Relaxed structures from a DFT study of an adatom of C on free-standing monolayer InSe

They can include metastable forms and reference structures, such as a clean host or a free molecule. Learned potentials proposed many of the starting structures, and made any amorphous part.

A slab (CIn72Se72, charge +1, net moment 1 μB), relaxed in r2SCAN+rVV10:
145
Lattice="24.0428 0 0 -12.0214 20.8217 0 0 0 21" pbc="T T F"
Se 0.012 2.335 7.344
Se 8.004 16.178 7.346
Se 12.055 16.168 7.332
Se 10.06 19.643 7.265
Se -9.98 19.655 7.334
Se 4.017 2.32 7.384
Se 8.019 2.315 7.399
Se 12.021 2.315 7.405
Se 16.022 2.32 7.391
Se 20.04 2.335 7.41
Se -1.997 5.795 7.383
Se 2.01 5.786 7.401
Se 6.014 5.786 7.402
Se 10.019 5.785 7.404
Se 14.026 5.787 7.404
Se 18.036 5.784 7.401
Se -3.998 9.251 7.397
Se 0.008 9.256 7.396
Se 4.013 9.253 7.405
Se 8.016 9.252 7.401
Se 12.025 9.253 7.398
Se 16.036 9.25 7.397
Se -5.994 12.716 7.387
Se -1.992 12.721 7.394
Se 2.009 12.721 7.396
Se 6.015 12.722 7.4
Se 10.02 12.716 7.379
Se 14.041 12.712 7.378
Se -7.982 16.18 7.355
Se -3.988 16.19 7.387
Se 0.01 16.194 7.398
Se 4.005 16.189 7.384
Se -5.992 19.662 7.379
Se -1.995 19.665 7.398
Se 2.008 19.667 7.403
Se 5.996 19.655 7.408
In 0.032 0.003 8.549
In 10.038 17.324 8.545
In 8.082 20.784 8.495
In 4.03 0.002 8.641
In -1.968 3.494 8.65
In 12.034 13.861 8.638
In -9.986 17.336 8.607
In 8.023 0.002 8.671
In 12.018 0.003 8.679
In 16.008 0.022 8.674
In 2.017 3.471 8.661
In 6.018 3.475 8.674
In 10.016 3.475 8.68
In 14.014 3.48 8.679
In 18.005 3.483 8.673
In -4 6.945 8.672
In 0.008 6.949 8.671
In 4.015 6.942 8.682
In 8.016 6.941 8.681
In 12.019 6.944 8.68
In 16.027 6.945 8.678
In -6.003 10.409 8.671
In -1.995 10.412 8.673
In 2.01 10.411 8.677
In 6.016 10.407 8.68
In 10.021 10.406 8.672
In 14.031 10.406 8.67
In -7.998 13.874 8.651
In -3.995 13.878 8.667
In 0.007 13.879 8.673
In 4.008 13.875 8.671
In 8.024 13.871 8.659
In -5.993 17.346 8.652
In 2.007 17.348 8.673
In 6.011 17.315 8.652
In -1.994 17.35 8.672
In 19.894 0.086 11.313
In 10.051 17.375 11.33
In 12.014 20.791 11.335
In 4.009 0.004 11.426
In 1.994 3.443 11.45
In -1.977 3.488 11.429
In -8.004 13.878 11.437
In 8.038 13.905 11.447
In 12.022 13.877 11.424
In -9.985 17.335 11.389
In -5.999 17.348 11.438
In 6.016 17.329 11.431
In 8.008 0.001 11.458
In 12.008 0.005 11.465
In 15.982 0.03 11.459
In 6.009 3.472 11.46
In 10.009 3.476 11.467
In 14.006 3.485 11.467
In 17.986 3.502 11.457
In -4 6.944 11.458
In 0.004 6.943 11.457
In 4.007 6.935 11.468
In 8.012 6.944 11.468
In 12.015 6.949 11.466
In 16.021 6.953 11.464
In -6.005 10.412 11.456
In -1.996 10.412 11.459
In 2.01 10.411 11.463
In 6.018 10.417 11.467
In 10.018 10.414 11.458
In 14.024 10.417 11.456
In -3.999 13.88 11.452
In 0.007 13.88 11.459
In 4.012 13.882 11.457
In 2.009 17.349 11.458
In -1.998 17.351 11.457
C 10.308 19.497 12.222
Se -0.031 2.234 12.696
Se 3.996 2.298 12.725
Se 8.006 2.311 12.738
Se 12.015 2.316 12.743
Se 20.039 2.305 12.685
Se -2 5.769 12.735
Se 1.993 5.755 12.727
Se 6.009 5.78 12.744
Se 10.016 5.788 12.744
Se 14.023 5.793 12.743
Se 18.036 5.79 12.741
Se 0.005 9.249 12.738
Se -4.002 9.252 12.734
Se 4.012 9.254 12.739
Se 8.019 9.261 12.742
Se 12.023 9.266 12.737
Se 16.029 9.265 12.736
Se -6.009 12.728 12.726
Se -1.998 12.725 12.734
Se 2.014 12.728 12.738
Se 10.029 12.743 12.725
Se 14.023 12.746 12.716
Se 6.035 12.752 12.725
Se -8.015 16.199 12.709
Se -4.006 16.196 12.727
Se 0.01 16.197 12.735
Se 4.028 16.205 12.734
Se 12.013 16.236 12.657
Se 8.076 16.265 12.691
Se -10.063 19.654 12.659
Se -6.031 19.66 12.718
Se -2.011 19.664 12.738
Se 2.003 19.664 12.741
Se 6.025 19.674 12.691
Se 16.018 2.324 12.753
Se 9.561 19.918 13.735

A slab (CIn72Se72, charge +1, net moment 1 μB), relaxed in r2SCAN+rVV10:
145
Lattice="24.0428 0 0 -12.0214 20.8217 0 0 0 21" pbc="T T F"
Se -0.004 2.376 7.249
Se 4.082 2.284 7.308
Se -9.905 19.616 7.255
Se -5.934 19.627 7.349
Se 8.049 2.304 7.38
Se 12.025 2.308 7.413
Se 16.009 2.308 7.418
Se 6.021 5.801 7.396
Se 10.017 5.799 7.422
Se 14.015 5.799 7.44
Se 18.018 5.812 7.425
Se 2.004 5.853 7.358
Se 0 9.249 7.438
Se 16.02 9.273 7.45
Se -5.994 12.703 7.443
Se 14.018 12.742 7.45
Se -7.976 16.165 7.396
Se -3.964 16.158 7.415
Se 0.033 16.171 7.448
Se 12.012 16.208 7.447
Se -1.96 19.639 7.407
Se 10.007 19.686 7.404
Se -2.014 5.731 7.536
Se -3.999 9.225 7.475
Se 4.022 9.268 7.454
Se 8.015 9.278 7.457
Se 12.012 9.279 7.451
Se -1.983 12.695 7.453
Se 2.024 12.715 7.461
Se 6.031 12.742 7.488
Se 10.015 12.748 7.473
Se 4.029 16.19 7.471
Se 8.038 16.229 7.529
Se 2.03 19.652 7.454
Se 6.025 19.672 7.498
Se 20.047 2.322 7.602
In 0.119 0.023 8.415
In 2.06 3.487 8.484
In 6.047 3.472 8.635
In -9.97 17.352 8.636
In -7.938 20.791 8.596
In 12.034 0 8.699
In 16.021 0.019 8.736
In 10.025 3.478 8.682
In 14.006 3.479 8.7
In 17.952 3.521 8.706
In 4.02 6.939 8.689
In 0.014 6.951 8.715
In 8.015 6.951 8.703
In 12.007 6.959 8.712
In 16.009 6.962 8.718
In -1.994 10.393 8.741
In 2.005 10.4 8.729
In 6.016 10.419 8.75
In 10.015 10.427 8.741
In 14.016 10.428 8.728
In 18.035 10.401 8.733
In -7.995 13.871 8.71
In -3.987 13.859 8.716
In 0.014 13.862 8.733
In 12.026 13.893 8.737
In -5.967 17.332 8.662
In -1.978 17.334 8.702
In 2.016 17.341 8.737
In 10.059 17.407 8.734
In -3.965 20.81 8.657
In -1.892 3.409 8.76
In 20.007 6.925 8.759
In 4.012 13.877 8.753
In 8.026 13.892 8.774
In 5.999 17.355 8.771
In 8.039 20.786 8.761
In 0.453 0.436 11.14
In 1.948 3.192 11.297
In 6.025 3.468 11.419
In -5.97 17.327 11.448
In -9.984 17.387 11.418
In -7.892 20.782 11.389
In -3.97 20.811 11.443
In 12.008 0 11.485
In 15.959 0.026 11.523
In 19.856 0.033 11.545
In 9.995 3.479 11.467
In 13.954 3.488 11.487
In 17.826 3.562 11.47
In 3.964 6.838 11.475
In -0.001 6.883 11.493
In 7.995 6.946 11.49
In 19.987 6.915 11.543
In 11.988 6.965 11.498
In 15.982 6.981 11.507
In -1.991 10.366 11.527
In 1.996 10.369 11.514
In 5.991 10.386 11.537
In 10.004 10.434 11.529
In 14.006 10.441 11.514
In 18.028 10.407 11.52
In 0.008 13.849 11.518
In -8.004 13.889 11.495
In -3.988 13.852 11.501
In 4.003 13.862 11.538
In 12.022 13.914 11.524
In -1.987 17.331 11.487
In 2.004 17.333 11.524
In 10.085 17.448 11.531
In 22.031 3.419 11.592
In 8.025 13.904 11.559
In 5.985 17.351 11.552
Se 1.941 5.509 12.635
Se -9.984 19.742 12.625
C 22.925 0.348 12.672
Se 4.016 2.271 12.653
Se 7.997 2.298 12.724
Se 19.844 2.382 12.698
Se 5.995 5.746 12.745
Se -8.005 16.231 12.728
Se -5.956 19.638 12.727
Se 11.975 2.312 12.764
Se 15.931 2.331 12.807
Se -2.012 5.745 12.803
Se 9.993 5.781 12.762
Se 13.987 5.798 12.768
Se 17.962 5.812 12.821
Se -4.012 9.231 12.801
Se 0.01 9.179 12.796
Se 3.98 9.159 12.768
Se 8.009 9.246 12.795
Se 12.01 9.271 12.79
Se 16.005 9.281 12.793
Se -6.008 12.728 12.781
Se -1.995 12.686 12.79
Se 2.005 12.681 12.799
Se 6.016 12.718 12.811
Se 10.033 12.753 12.819
Se 14.028 12.76 12.787
Se -3.993 16.174 12.759
Se 0.001 16.17 12.786
Se 4.001 16.177 12.824
Se 8.065 16.278 12.792
Se 12.074 16.268 12.77
Se -2.001 19.65 12.756
Se 1.97 19.657 12.79
Se 5.921 19.667 12.852
Se 9.82 19.701 13.147
Se 22.864 1.804 13.751

A slab (CIn72Se72, charge +2), relaxed in HSE06:
145
Lattice="24.2335 0 0 -12.1167 20.9868 0 0 0 21" pbc="T T F"
Se 0.001 2.416 7.516
Se 10.073 12.776 7.541
Se 14.159 12.776 7.539
Se 12.112 16.231 7.459
Se -8.052 16.293 7.545
Se -10.076 19.76 7.547
Se 10.075 19.757 7.535
Se 4.042 2.34 7.594
Se 8.077 2.324 7.614
Se 12.114 2.321 7.614
Se 16.153 2.325 7.608
Se 20.19 2.348 7.579
Se 6.051 5.818 7.591
Se 10.093 5.808 7.59
Se 14.138 5.809 7.587
Se 18.181 5.82 7.585
Se -2.021 5.87 7.562
Se 2.022 5.868 7.565
Se -4.035 9.341 7.575
Se 4.036 9.341 7.578
Se 8.061 9.301 7.568
Se 12.116 9.294 7.561
Se 16.171 9.302 7.565
Se 0.001 9.357 7.579
Se -6.045 12.819 7.574
Se -2.016 12.844 7.588
Se 2.018 12.844 7.589
Se 6.047 12.82 7.577
Se -4.035 16.331 7.597
Se 0 16.34 7.609
Se 4.036 16.331 7.596
Se 8.059 16.296 7.555
Se -6.053 19.821 7.626
Se -2.025 19.827 7.625
Se 2.02 19.826 7.623
Se 6.044 19.818 7.612
In -0.005 0.026 8.54
In 20.206 -0.001 8.735
In 10.125 17.375 8.748
In 14.111 17.366 8.733
In -2.038 3.559 8.8
In 2.038 3.559 8.806
In -4.05 7.023 8.83
In 0 7.037 8.827
In 4.049 7.023 8.835
In 8.081 6.985 8.841
In 12.116 6.975 8.838
In 16.151 6.985 8.836
In 10.091 10.445 8.813
In 14.141 10.445 8.811
In -2.022 10.514 8.839
In 2.023 10.514 8.841
In 6.062 10.488 8.835
In 18.172 10.487 8.831
In 12.116 13.898 8.765
In -4.037 13.99 8.845
In 4.038 13.99 8.847
In 8.076 13.951 8.82
In 16.159 13.95 8.815
In -6.057 17.462 8.843
In 6.056 17.464 8.841
In -8.094 20.984 8.765
In 8.095 0.011 8.885
In 12.115 0.002 8.881
In 16.135 0.012 8.877
In 6.081 3.511 8.861
In 10.103 3.497 8.867
In 14.126 3.498 8.864
In 18.15 3.513 8.852
In 0 14.001 8.854
In -2.018 17.489 8.87
In 2.018 17.489 8.869
In -0.015 0.414 11.324
In 19.972 0.198 11.546
In 14.036 17.247 11.52
In 10.211 17.274 11.539
In 4.238 0.186 11.58
In -2.053 3.627 11.599
In 2.051 3.626 11.604
In -4.058 7.048 11.631
In 4.057 7.048 11.636
In 8.085 6.992 11.643
In 12.116 6.976 11.64
In 16.147 6.991 11.638
In 0 7.06 11.629
In 10.087 10.434 11.614
In 14.146 10.432 11.612
In -2.025 10.526 11.64
In 2.026 10.527 11.642
In 6.07 10.502 11.637
In 18.165 10.5 11.633
In 12.117 13.814 11.567
In -4.046 14.001 11.646
In 4.048 14.002 11.648
In 8.089 13.961 11.624
In 16.149 13.956 11.62
In -6.082 17.477 11.637
In 6.085 17.48 11.635
In 8.101 0.017 11.689
In 12.115 0.003 11.684
In 16.129 0.019 11.682
In 6.093 3.543 11.667
In 10.105 3.501 11.67
In 14.126 3.501 11.666
In 18.137 3.545 11.658
In 0.001 14.006 11.654
In -2.026 17.489 11.67
In 2.027 17.489 11.669
Se 8.07 2.343 12.938
Se 12.117 2.333 12.933
Se 16.162 2.343 12.932
Se 4.008 2.388 12.925
Se 20.222 2.383 12.913
Se -0.003 2.476 12.863
Se 10.095 5.829 12.912
Se 14.139 5.829 12.909
Se -2.026 5.895 12.894
Se 2.023 5.896 12.898
Se 6.049 5.852 12.913
Se 18.183 5.851 12.907
Se 8.071 9.314 12.898
Se 12.117 9.309 12.883
Se 16.163 9.312 12.895
Se -4.045 9.358 12.898
Se 0 9.367 12.897
Se 4.045 9.36 12.901
Se -6.071 12.833 12.893
Se -2.027 12.849 12.906
Se 6.074 12.838 12.896
Se 10.089 12.765 12.87
Se 14.147 12.763 12.867
Se 2.028 12.851 12.907
Se 12.123 16.11 12.893
Se -8.135 16.328 12.862
Se -4.073 16.339 12.91
Se 0.001 16.335 12.921
Se 4.076 16.342 12.909
Se 8.141 16.337 12.862
Se -10.442 19.63 12.865
Se 10.491 19.63 12.927
Se -6.111 19.825 12.921
Se -2.028 19.818 12.942
Se 2.029 19.819 12.939
Se 6.114 19.832 12.912
C 12.153 20.268 13.541

A slab (CIn72Se72, charge -1, net moment 1 μB), relaxed in r2SCAN+rVV10:
145
Lattice="24.0428 0 0 -12.0214 20.8217 0 0 0 21" pbc="T T F"
Se 0.001 2.316 7.103
Se 4.01 2.312 7.141
Se 8.022 2.313 7.149
Se 20.054 2.295 7.148
Se -1.998 5.776 7.147
Se 2.01 5.781 7.145
Se 6.018 5.782 7.148
Se -4.002 9.25 7.146
Se 0.006 9.253 7.144
Se 4.015 9.252 7.148
Se 8.022 9.253 7.148
Se 12.028 9.251 7.149
Se -6.005 12.722 7.142
Se -1.997 12.723 7.147
Se 2.01 12.724 7.144
Se 6.018 12.724 7.145
Se 10.023 12.727 7.141
Se 14.029 12.72 7.142
Se -8.009 16.194 7.132
Se -3.999 16.195 7.142
Se 0.009 16.196 7.146
Se 4.019 16.198 7.147
Se 8.015 16.196 7.102
Se 12.032 16.19 7.096
Se -10.007 19.662 7.097
Se -6.003 19.668 7.142
Se 6.039 19.662 7.148
Se 10.046 19.651 7.083
Se 12.034 2.312 7.155
Se 16.045 2.307 7.152
Se 10.027 5.782 7.153
Se 14.035 5.778 7.155
Se 18.042 5.77 7.155
Se 16.035 9.247 7.152
Se -1.992 19.667 7.152
Se 2.023 19.668 7.155
In -1.983 3.447 8.424
In 18.064 3.445 8.43
In 1.983 3.45 8.409
In 6.007 3.463 8.419
In 10.026 3.465 8.426
In 14.047 3.461 8.428
In -3.996 6.931 8.422
In 0.003 6.933 8.418
In 4.008 6.935 8.422
In 8.019 6.941 8.424
In 12.032 6.94 8.426
In 16.044 6.931 8.428
In -6.004 10.41 8.42
In -1.998 10.407 8.42
In 2.009 10.41 8.418
In 6.018 10.416 8.421
In 10.024 10.422 8.419
In 14.031 10.415 8.423
In -8.014 13.888 8.411
In -4.005 13.882 8.417
In 0.009 13.882 8.42
In 4.018 13.887 8.417
In 8.024 13.913 8.409
In 12.026 13.911 8.408
In -1.997 17.35 8.42
In 6.044 17.349 8.423
In 10.028 17.349 8.43
In -6.014 17.351 8.411
In 2.02 17.35 8.422
In 14.009 17.363 8.394
In -12.013 20.817 8.43
In -8.036 20.807 8.408
In -4.006 20.818 8.423
In 0.018 20.817 8.428
In 4.047 20.81 8.43
In 8.08 20.786 8.44
In 1.956 3.414 11.195
In 18.088 3.414 11.214
In 22.053 3.441 11.216
In 5.998 3.46 11.203
In 10.024 3.464 11.211
In 14.052 3.458 11.212
In -3.998 6.93 11.206
In 0.002 6.929 11.202
In 4.002 6.928 11.205
In 8.016 6.942 11.208
In 12.032 6.942 11.211
In 16.048 6.927 11.213
In -6.008 10.414 11.205
In -1.999 10.407 11.205
In 2.01 10.41 11.203
In 6.021 10.426 11.205
In 10.023 10.431 11.202
In 14.025 10.429 11.207
In -8.024 13.897 11.195
In -4.009 13.885 11.202
In 0.008 13.883 11.205
In 4.021 13.89 11.202
In 8.042 13.955 11.195
In 12.001 13.956 11.193
In -6.027 17.356 11.195
In -2.002 17.351 11.205
In 2.02 17.353 11.206
In 6.046 17.358 11.216
In 13.983 17.379 11.186
In 9.977 17.593 11.225
In 8.242 20.694 11.242
In 11.794 20.741 11.225
In -8.087 20.806 11.193
In -4.021 20.817 11.207
In 0.024 20.816 11.213
In 4.087 20.805 11.214
C 10.049 19.649 12.046
Se -0.017 2.27 12.496
Se 3.995 2.304 12.465
Se 8.013 2.312 12.478
Se 12.033 2.312 12.483
Se 16.051 2.303 12.486
Se 20.076 2.251 12.48
Se -1.998 5.777 12.477
Se 2 5.755 12.462
Se 6.013 5.778 12.477
Se 10.024 5.783 12.48
Se 14.035 5.779 12.483
Se 18.05 5.756 12.474
Se 0.006 9.25 12.476
Se -4.005 9.253 12.478
Se 4.015 9.252 12.473
Se 8.023 9.259 12.477
Se 12.024 9.26 12.479
Se 16.031 9.254 12.475
Se -6.017 12.732 12.473
Se -2.001 12.726 12.474
Se 2.013 12.725 12.476
Se 6.037 12.746 12.462
Se 10.023 12.744 12.465
Se 14.008 12.751 12.461
Se -8.036 16.21 12.458
Se -4.014 16.2 12.473
Se 0.005 16.198 12.477
Se 4.018 16.198 12.477
Se 8.046 16.235 12.496
Se 11.971 16.258 12.453
Se -10.096 19.681 12.452
Se -6.04 19.671 12.461
Se -2 19.667 12.475
Se 2.039 19.668 12.473
Se 6.088 19.666 12.48
Se 9.935 19.718 13.917

A slab (CIn72Se72, charge -1, net moment 1 μB), relaxed in r2SCAN+rVV10:
145
Lattice="24.0428 0 0 -12.0214 20.8217 0 0 0 21" pbc="T T F"
Se 4.024 2.325 7.377
Se 8.037 2.324 7.357
Se 12.048 2.32 7.371
Se 16.06 2.312 7.415
Se -1.999 5.748 7.444
Se 2.006 5.791 7.381
Se 6.03 5.8 7.358
Se 10.042 5.8 7.366
Se 14.045 5.79 7.396
Se 18.044 5.761 7.433
Se -4.014 9.239 7.411
Se -0.01 9.239 7.402
Se 4.006 9.266 7.362
Se 8.033 9.277 7.375
Se 12.035 9.273 7.399
Se 16.027 9.257 7.417
Se -6.029 12.728 7.412
Se -2.019 12.716 7.397
Se 1.995 12.721 7.392
Se 6.007 12.738 7.385
Se 10.033 12.755 7.422
Se 14.007 12.752 7.439
Se -8.046 16.219 7.449
Se -4.026 16.194 7.403
Se -0.007 16.188 7.391
Se 4.013 16.198 7.426
Se -6 19.662 7.376
Se -1.993 19.658 7.358
Se 2.013 19.655 7.381
Se 0.016 2.262 7.525
Se 20.064 2.284 7.494
Se 8.025 16.229 7.492
Se 12.005 16.242 7.51
Se -10.053 19.704 7.528
Se 6.042 19.655 7.479
Se 10.094 19.712 7.624
In 8.027 0.006 8.631
In 12.026 0 8.637
In 6.028 3.481 8.637
In 10.037 3.48 8.635
In 4.017 6.947 8.635
In 8.031 6.954 8.637
In 6.011 10.416 8.642
In 4.038 0.02 8.681
In 2.033 3.483 8.685
In 14.047 3.47 8.667
In 18.058 3.45 8.732
In -3.996 6.926 8.701
In 0.009 6.923 8.691
In 16.044 6.938 8.69
In 12.038 6.952 8.66
In -6.009 10.413 8.685
In -2.01 10.402 8.677
In 2.001 10.401 8.658
In 10.028 10.433 8.672
In 14.028 10.43 8.693
In -8.022 13.9 8.705
In -4.018 13.881 8.677
In -0.012 13.874 8.666
In 4 13.874 8.676
In 8.008 13.882 8.689
In 12.015 13.918 8.743
In 1.994 17.35 8.674
In -6.021 17.369 8.691
In -2.013 17.355 8.656
In 4.006 20.816 8.682
In -1.974 3.447 8.773
In 5.999 17.347 8.757
In -10.022 17.392 8.783
In 10.011 17.384 8.841
In 8.028 20.809 8.83
In 0.061 0.036 9.043
In 8.05 0.011 11.413
In 12.001 0.002 11.42
In 6.044 3.491 11.42
In 10.041 3.485 11.418
In 4.03 6.96 11.418
In 8.038 6.955 11.42
In 12.039 6.952 11.444
In 1.994 10.39 11.443
In 5.999 10.39 11.424
In -2.025 17.354 11.441
In 4.1 0.028 11.455
In 18.083 3.416 11.517
In 2.066 3.523 11.461
In 14.046 3.473 11.451
In -3.998 6.926 11.484
In 0.01 6.919 11.478
In 16.047 6.931 11.474
In -6.011 10.411 11.469
In -2.014 10.399 11.461
In 10.03 10.43 11.456
In 14.024 10.436 11.477
In 3.975 13.847 11.461
In 7.96 13.813 11.465
In -8.021 13.896 11.488
In -4.022 13.878 11.462
In -0.024 13.867 11.45
In 11.998 13.959 11.528
In 1.959 17.342 11.459
In 5.932 17.308 11.544
In -6.021 17.372 11.479
In 3.925 20.81 11.459
In -1.949 3.429 11.558
In -10.022 17.423 11.569
In 9.83 17.356 11.637
In 7.923 20.659 11.625
In 0.043 0.007 11.899
Se 8.05 2.327 12.689
Se 12.028 2.315 12.7
Se 16.018 2.3 12.746
Se 4.077 2.353 12.726
Se 2.063 5.846 12.737
Se 6.04 5.807 12.692
Se 10.032 5.793 12.704
Se 14.027 5.785 12.732
Se -0.007 9.25 12.73
Se -4.014 9.252 12.746
Se 4.009 9.254 12.715
Se 8.018 9.259 12.704
Se 12.023 9.256 12.734
Se 16.027 9.255 12.741
Se -6.014 12.719 12.748
Se -2.021 12.714 12.732
Se 1.967 12.695 12.726
Se 5.958 12.661 12.739
Se -4.011 16.191 12.729
Se -0.043 16.178 12.724
Se -5.915 19.686 12.736
Se -1.997 19.668 12.712
Se 1.926 19.653 12.735
Se 20.066 2.248 12.8
Se -2.002 5.796 12.768
Se 18.04 5.765 12.756
Se 10 12.723 12.754
Se 14.012 12.744 12.761
Se 7.853 16.032 12.827
Se 3.907 16.138 12.762
Se -7.997 16.189 12.773
Se 11.98 16.263 12.812
Se 5.791 19.609 12.826
Se 0.13 2.515 12.858
Se -9.75 19.679 12.862
Se 9.388 19.307 13.387
C 11.022 20.162 13.643

A slab (CIn72Se72, charge -1, net moment 1 μB), relaxed in r2SCAN+rVV10:
145
Lattice="24.0428 0 0 -12.0214 20.8217 0 0 0 21" pbc="T T F"
Se 20.038 2.401 7.141
Se -0.018 2.416 7.163
Se 18.026 5.842 7.243
Se -1.997 5.873 7.249
Se 5.97 19.628 7.192
Se 12 2.307 7.342
Se 16.022 2.313 7.283
Se 2.019 5.833 7.301
Se 10 5.766 7.342
Se 14.013 5.781 7.296
Se -3.994 9.326 7.285
Se 0.027 9.324 7.31
Se 4.034 9.292 7.345
Se 12.014 9.251 7.333
Se 16.033 9.282 7.289
Se 14.036 12.74 7.322
Se -6.008 12.774 7.35
Se -1.984 12.782 7.345
Se 3.981 2.281 7.388
Se 7.986 2.299 7.379
Se 6.001 5.765 7.353
Se 8.012 9.247 7.354
Se 10.008 12.725 7.352
Se 2.045 12.775 7.362
Se 6.063 12.773 7.395
Se -8.05 16.225 7.438
Se -4.012 16.231 7.375
Se 0.016 16.23 7.357
Se 4.052 16.214 7.366
Se -10.058 19.64 7.353
Se -2.029 19.684 7.388
Se 1.998 19.683 7.357
Se 9.963 19.664 7.363
Se -6.071 19.678 7.46
Se 8.15 16.274 7.572
Se 11.966 16.257 7.63
In -0.046 0.131 8.546
In 19.906 0.106 8.547
In -2.026 3.518 8.486
In 18.066 3.499 8.485
In -4.011 6.99 8.528
In 16.027 6.955 8.547
In 12.024 0.005 8.641
In 1.937 3.497 8.553
In 5.976 3.457 8.647
In 10.003 3.458 8.63
In 14.035 3.463 8.575
In 8.003 6.928 8.623
In 12.019 6.926 8.593
In 0.001 6.99 8.556
In 4.008 6.967 8.608
In -6.009 10.435 8.578
In 6.033 10.441 8.637
In 10.018 10.412 8.623
In 14.031 10.417 8.584
In -1.99 10.452 8.588
In 2.027 10.452 8.614
In 12.024 13.83 8.649
In -3.998 13.912 8.633
In 0.028 13.918 8.629
In 16.015 13.885 8.649
In -1.992 17.366 8.647
In 2.039 17.371 8.626
In 6.037 17.428 8.642
In 4.073 20.813 8.567
In 7.987 0.001 8.682
In 4.048 13.922 8.659
In 8.066 13.908 8.709
In -6.018 17.346 8.69
In -8.134 20.804 8.696
In -10.015 17.42 8.772
In 10.042 17.574 8.957
In 23.322 0.179 11.235
In 20.443 0.115 11.302
In 1.909 3.475 11.337
In 18.062 3.5 11.269
In -2.037 3.601 11.289
In 16.039 6.927 11.328
In -4.016 6.994 11.312
In 0.009 6.998 11.341
In 12.075 -0.002 11.425
In 5.951 3.433 11.431
In 10.002 3.441 11.417
In 14.048 3.444 11.359
In 7.997 6.907 11.406
In 12.024 6.898 11.376
In 3.997 6.951 11.39
In 14.059 10.345 11.368
In -5.992 10.403 11.362
In -1.981 10.445 11.374
In 6.027 10.421 11.421
In 10.019 10.37 11.409
In 2.036 10.456 11.398
In 12.086 13.689 11.406
In 16.056 13.81 11.433
In -3.978 13.899 11.419
In 0.045 13.921 11.414
In 4.072 13.934 11.443
In -1.964 17.365 11.431
In 2.075 17.381 11.41
In 6.12 17.423 11.429
In 4.22 20.818 11.359
In 8.083 13.872 11.488
In -5.992 17.322 11.47
In -8.232 20.77 11.498
In -4.047 20.809 11.465
In -9.94 17.235 11.559
In 10.153 17.459 11.817
Se 16.09 2.33 12.592
Se -0.104 2.415 12.603
Se 20.036 2.437 12.583
Se 1.979 5.802 12.624
Se 14.049 5.763 12.627
Se 18.046 5.806 12.585
Se -2.014 5.889 12.601
Se 12.043 9.206 12.648
Se 16.067 9.213 12.638
Se -3.985 9.279 12.634
Se 0.023 9.297 12.648
Se 2.132 19.712 12.638
C 12.214 19.669 12.65
Se 6.322 19.771 12.601
Se 3.898 2.318 12.672
Se 7.983 2.314 12.712
Se 12.041 2.322 12.675
Se 5.981 5.766 12.678
Se 10.017 5.764 12.672
Se 8.013 9.216 12.685
Se 4.014 9.262 12.677
Se 10.056 12.639 12.742
Se 14.097 12.594 12.716
Se -5.955 12.685 12.679
Se -1.961 12.747 12.673
Se 6.04 12.719 12.722
Se 2.048 12.764 12.687
Se 12.152 15.924 12.712
Se -3.952 16.2 12.722
Se 0.06 16.232 12.693
Se 4.084 16.259 12.697
Se -6.103 19.663 12.7
Se -1.983 19.681 12.7
Se -7.903 16.07 12.779
Se 8.02 16.168 12.778
Se -9.974 19.42 13.105
Se 10.954 18.941 13.859
